Relaxed structures from a DFT study of the aqueous equilibrium [Co(C3H2O4)(H2O)4] + C3H2O4²⁻ ⇌ [Co(C3H2O4)2(H2O)2]²⁻ + 2 H2O; ligand, in any protonation state: malonate

They can include metastable forms and fragments. Learned potentials proposed many of the starting structures.

A dissolved species (6 C, 1 Co, 10 H and 11 O atoms, charge -2, quartet), relaxed in B3LYP-D4 in a continuum of water:
28
pbc="F F F"
Co -0.239 -0.182 -1.058
O -0.287 -2.106 -0.302
C -1.237 -2.619 0.382
O -1.267 -3.823 0.717
C -2.377 -1.703 0.835
C -3.048 -0.901 -0.284
O -2.306 -0.164 -1.017
O -4.288 -0.977 -0.418
H -1.939 -0.97 1.533
H -3.129 -2.289 1.373
O -0.025 0.759 0.809
C 0.638 1.829 1.008
O 0.689 2.788 0.192
C 1.457 1.9 2.278
C 2.833 1.215 2.129
O 3.585 1.247 3.133
O 3.134 0.672 1.024
H 0.927 1.4 3.102
H 1.634 2.946 2.569
O -0.188 1.754 -2.051
O 1.907 -0.162 -1.178
O -0.277 -1.101 -3.034
H 2.283 -1.042 -1.334
H 0.098 2.305 -1.261
H -0.336 -2.069 -2.977
H 2.335 0.169 -0.335
H 0.511 -0.926 -3.574
H -1.086 2.051 -2.262

A dissolved species (6 C, 1 Co, 8 H and 10 O atoms, charge -2, quartet), relaxed in B3LYP-D4 in a continuum of water:
25
pbc="F F F"
Co -0.148 -0.623 0.469
O 1.731 -0.521 1.329
C 2.732 0.079 0.806
O 3.877 0.063 1.305
C 2.504 0.879 -0.48
C 1.848 0.11 -1.632
O 0.76 -0.517 -1.398
O 2.39 0.149 -2.758
H 1.817 1.703 -0.223
H 3.452 1.31 -0.819
O -2.057 -0.857 -0.293
C -2.702 0.058 -0.912
O -3.886 -0.075 -1.29
C -1.974 1.369 -1.226
C -1.336 2.074 -0.025
O -0.551 1.4 0.724
O -1.59 3.285 0.158
H -1.152 1.117 -1.916
H -2.657 2.056 -1.736
O 0.005 -2.822 0.349
O -0.904 -0.964 2.513
H -0.844 -3.217 0.094
H -0.173 -1.007 3.15
H 0.232 -3.243 1.194
H -1.374 -1.807 2.618

A dissolved species (6 C, 1 Co, 12 H and 12 O atoms, charge -2, quartet), relaxed in B3LYP-D4 in a continuum of water:
31
pbc="F F F"
Co -0.095 -0.105 -0.852
O 1.526 -1.397 -1.043
C 1.325 -2.65 -0.886
O 0.577 -3.33 -1.627
C 2.042 -3.321 0.281
C 2.349 -2.354 1.432
O 3.537 -2.217 1.806
O 1.36 -1.743 1.961
H 1.416 -4.145 0.654
H 2.976 -3.76 -0.103
O -1.69 1.166 -0.516
C -1.595 2.44 -0.476
O -0.862 3.112 -1.246
C -2.378 3.149 0.607
C -1.637 3.17 1.963
O -0.511 2.598 2.061
O -2.213 3.773 2.901
H -3.343 2.645 0.769
H -2.579 4.191 0.32
O -0.895 -1.466 0.636
O 1.013 0.868 0.71
O 0.676 1.268 -2.311
O -1.135 -1.314 -2.311
H -1.556 -1.021 1.187
H -0.112 -1.654 1.238
H 0.429 1.508 1.205
H 1.246 0.155 1.337
H 1.612 1.474 -2.164
H 0.166 2.087 -2.036
H -0.593 -2.145 -2.278
H -1.056 -0.982 -3.219

A dissolved species (6 C, 1 Co, 6 H and 9 O atoms, charge -2, quartet), relaxed in B3LYP-D4 in a continuum of water:
22
pbc="F F F"
Co -0.235 0.242 -0.852
O 0.449 -1.601 -0.332
C -0.275 -2.446 0.31
O 0.07 -3.626 0.504
C -1.607 -1.957 0.888
C -2.581 -1.363 -0.135
O -2.158 -0.407 -0.879
O -3.743 -1.809 -0.193
H -2.096 -2.774 1.429
H -1.372 -1.154 1.609
O 1.777 0.853 -1.095
C 2.502 1.286 -0.14
O 3.697 1.63 -0.274
C 1.866 1.365 1.254
C 0.537 2.115 1.289
O -0.404 1.695 0.518
O 0.396 3.081 2.06
H 2.568 1.817 1.962
H 1.664 0.328 1.572
O -0.283 0.612 -2.923
H -1.139 0.859 -3.308
H 0.364 1.251 -3.263

A dissolved species (6 C, 1 Co, 8 H and 10 O atoms, charge -2, quartet), relaxed in B3LYP-D4 in a continuum of water:
25
pbc="F F F"
Co -0.153 -0.628 0.467
O 1.724 -0.533 1.336
C 2.728 0.065 0.817
O 3.873 0.039 1.317
C 2.506 0.874 -0.464
C 1.85 0.118 -1.623
O 0.765 -0.516 -1.395
O 2.389 0.173 -2.75
H 1.824 1.701 -0.203
H 3.457 1.304 -0.797
O -2.06 -0.85 -0.305
C -2.7 0.071 -0.921
O -3.883 -0.055 -1.303
C -1.966 1.38 -1.227
C -1.325 2.078 -0.024
O -0.551 1.395 0.73
O -1.565 3.291 0.159
H -1.144 1.129 -1.919
H -2.646 2.073 -1.734
O 0 -2.824 0.342
O -0.917 -0.979 2.505
H -0.832 -3.223 0.041
H -0.191 -1.003 3.149
H 0.183 -3.244 1.198
H -1.364 -1.835 2.603

A dissolved species (6 C, 1 Co, 6 H and 9 O atoms, charge -2, quartet), relaxed in B3LYP-D4 in a continuum of water:
22
pbc="F F F"
Co 0.881 0.298 -0.181
O 1.744 -0.035 1.627
C 1.262 -0.862 2.481
O 1.809 -1.114 3.571
C -0.068 -1.544 2.142
C -0.093 -2.281 0.799
O 0.181 -1.61 -0.261
O -0.397 -3.488 0.778
H -0.344 -2.234 2.946
H -0.832 -0.748 2.088
O -0.366 1.789 0.312
C -1.484 2.051 -0.267
O -2.182 3.039 0.027
C -1.968 1.081 -1.343
C -0.97 0.868 -2.489
O 0.225 0.554 -2.178
O -1.374 0.994 -3.665
H -2.931 1.416 -1.741
H -2.11 0.1 -0.857
O 2.737 0.753 -1.047
H 2.764 0.701 -2.016
H 3.518 0.274 -0.726

A dissolved species (6 C, 1 Co, 4 H and 8 O atoms, charge -2, quartet), relaxed in B3LYP-D4 in a continuum of water:
19
pbc="F F F"
Co -0.069 -0.201 0.195
O 1.672 -0.333 -0.722
C 1.901 -1.186 -1.663
O 3.034 -1.379 -2.131
C 0.71 -1.951 -2.251
C -0.196 -2.689 -1.261
O -0.69 -2.022 -0.274
O -0.456 -3.886 -1.458
H 1.071 -2.656 -3.007
H 0.076 -1.2 -2.757
O -1.317 1.277 -0.187
C -1.503 2.261 0.626
O -2.397 3.106 0.462
C -0.545 2.409 1.813
C -0.359 1.181 2.71
O -0.021 0.067 2.156
O -0.501 1.303 3.937
H -0.858 3.261 2.425
H 0.448 2.639 1.386

A dissolved species (6 C, 1 Co, 12 H and 12 O atoms, charge -2, quartet), relaxed in B3LYP-D4 in a continuum of water:
31
pbc="F F F"
Co -0.323 0.616 -0.351
O 1.29 1.507 0.584
C 2.534 1.307 0.779
O 3.241 2.045 1.501
C 3.209 0.128 0.069
C 3.916 0.624 -1.203
O 5.157 0.796 -1.175
O 3.184 0.855 -2.219
H 2.459 -0.625 -0.2
H 3.952 -0.311 0.747
O 0.055 -1.285 0.378
C -0.577 -2.044 1.19
O -0.179 -2.309 2.343
C -1.896 -2.673 0.716
C -3.09 -1.995 1.403
O -3.392 -0.816 1.003
O -3.692 -2.597 2.315
H -1.887 -3.738 0.979
H -1.991 -2.561 -0.371
O -2.2 0.02 -1.197
O -1.484 1.099 1.431
O 0.677 0.21 -2.164
O -0.797 2.573 -1.2
H -2.694 0.755 -1.591
H -2.758 -0.319 -0.435
H -2.23 0.452 1.458
H -0.973 0.94 2.24
H 1.659 0.471 -2.18
H 0.271 0.656 -2.922
H -0.012 3.141 -1.266
H -1.428 3.078 -0.661

A dissolved species with 12 outer waters (6 C, 1 Co, 32 H and 22 O atoms, charge -2, quartet), relaxed in B3LYP-D4 in a continuum of water:
61
pbc="F F F"
Co -0.476 -0.299 0.491
O 1.128 -0.017 1.799
C 2.235 0.514 1.458
O 3.338 0.106 1.895
C 2.194 1.663 0.461
C 1.764 1.217 -0.937
O 0.741 0.473 -1.047
O 2.434 1.613 -1.922
H 1.44 2.388 0.808
H 3.167 2.159 0.404
O -2.092 -0.772 -0.752
C -2.89 0.085 -1.252
O -4.05 -0.207 -1.637
C -2.406 1.523 -1.386
C -2.12 2.191 -0.038
O -1.325 1.591 0.761
O -2.658 3.291 0.208
H -1.454 1.503 -1.939
H -3.135 2.118 -1.944
O 0.284 -2.292 0.125
O -1.617 -1.11 2.148
H -0.236 -2.978 0.57
H -0.984 -1.56 2.753
H 1.231 -2.421 0.417
H -2.221 -1.81 1.803
O -5.96 1.714 -2.091
H -5.258 1.033 -1.95
H -6.753 1.204 -2.313
O 3.663 -2.13 -1.83
H 4.126 -1.259 -1.885
H 2.764 -1.973 -2.196
O 5.702 0.719 0.721
H 4.843 0.522 1.178
H 6.319 0.046 1.046
O -5.632 -1.904 -0.127
H -5.081 -1.305 -0.685
H -6.081 -1.316 0.498
O -3.104 -2.889 0.645
H -2.737 -2.261 -0.021
H -4.065 -2.707 0.583
O 4.934 0.334 -1.911
H 5.264 0.467 -0.99
H 4.128 0.89 -1.956
O 0.972 -1.752 -2.616
H 0.873 -0.855 -2.221
H 0.625 -2.313 -1.899
O -2.517 4.421 2.731
H -1.892 3.797 3.156
H -2.583 4.052 1.818
O -0.653 2.37 3.307
H -0.892 2.079 2.393
H -0.903 1.626 3.875
O 2.885 -2.57 0.751
H 3.245 -2.409 -0.16
H 3.142 -1.78 1.264
O 0.599 -1.947 3.611
H 0.984 -1.279 2.99
H 0.955 -2.798 3.313
O 1.995 0.589 -4.442
H 1.704 -0.326 -4.309
H 2.099 0.944 -3.526

A dissolved species with 12 outer waters (6 C, 1 Co, 32 H and 22 O atoms, charge -2, quartet), relaxed in B3LYP-D4 in a continuum of water:
61
pbc="F F F"
Co 0.007 -0.519 0.385
O 1.555 0.161 1.581
C 2.463 0.995 1.246
O 3.301 1.452 2.053
C 2.499 1.494 -0.195
C 2.297 0.469 -1.308
O 1.388 -0.413 -1.187
O 3.02 0.563 -2.331
H 1.665 2.211 -0.289
H 3.429 2.045 -0.366
O -1.526 -1.237 -0.815
C -2.093 -0.587 -1.759
O -3.108 -0.997 -2.363
C -1.475 0.736 -2.2
C -1.24 1.775 -1.105
O -0.728 1.402 -0.001
O -1.536 2.969 -1.353
H -0.48 0.499 -2.614
H -2.08 1.176 -2.998
O 0.647 -2.54 0.76
O -1.268 -0.57 2.144
H 0.177 -3.204 0.235
H -0.747 -0.409 2.953
H 0.563 -2.834 1.706
H -1.712 -1.44 2.305
O 0.921 -0.592 4.048
H 1.258 -0.326 3.152
H 1.508 -0.081 4.642
O -4.594 -3.186 -1.679
H -5.388 -2.848 -1.238
H -4.067 -2.378 -1.913
O -2.394 -3.682 -0.028
H -3.261 -3.728 -0.488
H -2.046 -2.807 -0.337
O -0.735 4.976 0.385
H -1.031 4.295 -0.263
H -0.538 4.433 1.176
O -0.264 2.897 2.256
H -0.999 2.718 2.86
H -0.454 2.345 1.459
O 2.97 1.225 4.786
H 3.797 0.859 5.133
H 3.103 1.27 3.805
O 2.048 -0.622 -4.655
H 1.521 -1.347 -4.261
H 2.426 -0.183 -3.858
O 0.338 -3.226 3.373
H 0.554 -2.346 3.759
H -0.639 -3.234 3.289
O 4.996 2.423 -2.69
H 5.315 2.246 -3.587
H 4.279 1.758 -2.544
O -2.546 3.862 -3.737
H -2.509 4.826 -3.655
H -2.182 3.524 -2.882
O -2.345 -3.047 2.576
H -2.462 -3.36 1.636
H -3.213 -3.12 3.001
O 0.787 -2.466 -2.891
H 1.004 -1.734 -2.262
H -0.178 -2.541 -2.852

A dissolved species with 12 outer waters (6 C, 1 Co, 34 H and 23 O atoms, charge -2, quartet), relaxed in B3LYP-D4 in a continuum of water:
64
pbc="F F F"
Co -0.782 0.882 -1.777
O -0.51 -1.083 -1.125
C -1.283 -1.748 -0.367
O -1.002 -2.912 0.018
C -2.579 -1.111 0.111
C -3.408 -0.422 -0.973
O -2.826 0.424 -1.73
O -4.627 -0.687 -1.061
H -2.291 -0.329 0.834
H -3.185 -1.856 0.636
O -0.882 1.731 0.142
C -0.509 2.907 0.46
O -0.619 3.914 -0.286
C 0.15 3.054 1.818
C 1.571 2.477 1.828
O 2.088 2.239 2.956
O 2.161 2.289 0.725
H -0.441 2.533 2.584
H 0.224 4.114 2.104
O -1.081 2.835 -2.653
O 1.357 1.211 -1.657
O -0.543 0.2 -3.805
H 1.84 0.347 -1.623
H -0.989 3.395 -1.831
H -0.23 -0.735 -3.824
H 1.607 1.679 -0.821
H 0.193 0.728 -4.192
H -2.03 2.887 -2.912
O 2.48 -0.705 5.682
H 2.874 -0.797 4.794
H 1.726 -0.097 5.512
O 2.989 -0.392 2.862
H 2.746 0.555 2.986
H 3.494 -0.363 2.018
O -1.015 -3.318 2.726
H -1.093 -3.282 1.743
H -0.42 -4.062 2.902
O 2.796 -1.112 -1.49
H 3.208 -1.436 -2.305
H 2.385 -1.906 -1.056
O 1.717 -3.231 -0.171
H 0.728 -3.162 -0.146
H 1.899 -4.075 -0.609
O -3.804 2.501 -3.154
H -3.623 1.654 -2.675
H -4.014 2.239 -4.062
O 0.33 -2.383 -3.368
H 1.295 -2.435 -3.441
H 0.166 -2.066 -2.449
O 4.144 0.366 0.444
H 3.754 -0.178 -0.275
H 3.506 1.11 0.555
O 0.195 -0.788 2.672
H 1.174 -0.841 2.644
H -0.135 -1.708 2.763
O 0.396 0.995 4.794
H 0.97 1.593 4.262
H 0.146 0.315 4.125
O -5.903 -2.578 0.446
H -5.434 -1.892 -0.092
H -6.829 -2.517 0.167
O 1.633 1.846 -4.336
H 2.429 1.421 -4.689
H 1.713 1.765 -3.358

A dissolved species with 12 outer waters (6 C, 1 Co, 34 H and 23 O atoms, charge -2, quartet), relaxed in B3LYP-D4 in a continuum of water:
64
pbc="F F F"
Co -0.637 0.289 -1.2
O -0.538 -1.398 0.021
C -1.187 -1.596 1.095
O -0.965 -2.584 1.84
C -2.241 -0.588 1.537
C -3.157 -0.021 0.458
O -2.64 0.418 -0.618
O -4.389 0.034 0.694
H -1.683 0.272 1.948
H -2.839 -1.013 2.348
O -0.052 1.55 0.376
C 0.776 2.505 0.251
O 0.783 3.3 -0.729
C 1.811 2.64 1.353
C 2.673 1.378 1.49
O 3.147 1.098 2.619
O 2.9 0.698 0.442
H 1.297 2.83 2.307
H 2.484 3.488 1.157
O -0.761 2.037 -2.512
O 1.426 0.201 -1.755
O -1.123 -0.981 -2.856
H 1.776 -0.676 -2.031
H -0.248 2.684 -1.956
H -0.726 -1.871 -2.695
H 1.983 0.454 -0.972
H -0.691 -0.61 -3.659
H -1.697 2.34 -2.533
O 1.544 -3.62 1.547
H 0.619 -3.267 1.612
H 1.48 -4.36 0.924
O -2.477 -3.231 4.038
H -1.933 -2.981 3.252
H -1.936 -3.878 4.514
O -5.896 1.973 -0.609
H -5.268 2.301 -1.278
H -5.386 1.258 -0.161
O 0.053 -3.284 -1.89
H 0.993 -3.073 -2.082
H -0.12 -2.787 -1.058
O 2.604 2.557 4.843
H 2.776 2.052 4.007
H 1.964 3.238 4.586
O -0.034 0.663 -4.8
H -0.186 1.306 -4.069
H 0.93 0.589 -4.868
O 2.611 -2.268 -2.183
H 3.015 -2.223 -1.274
H 3.341 -2.401 -2.805
O -5.589 -1.142 2.865
H -6.521 -0.895 2.779
H -5.145 -0.714 2.093
O 2.722 5.191 -1.085
H 2.52 5.577 -1.949
H 2.022 4.505 -0.947
O 5.908 -2.586 1.365
H 6.289 -3.211 0.731
H 5.013 -2.376 1.001
O 3.417 -1.972 0.379
H 3.226 -1.008 0.508
H 2.708 -2.477 0.849
O -3.535 2.279 -2.357
H -3.861 1.856 -3.166
H -3.354 1.533 -1.731
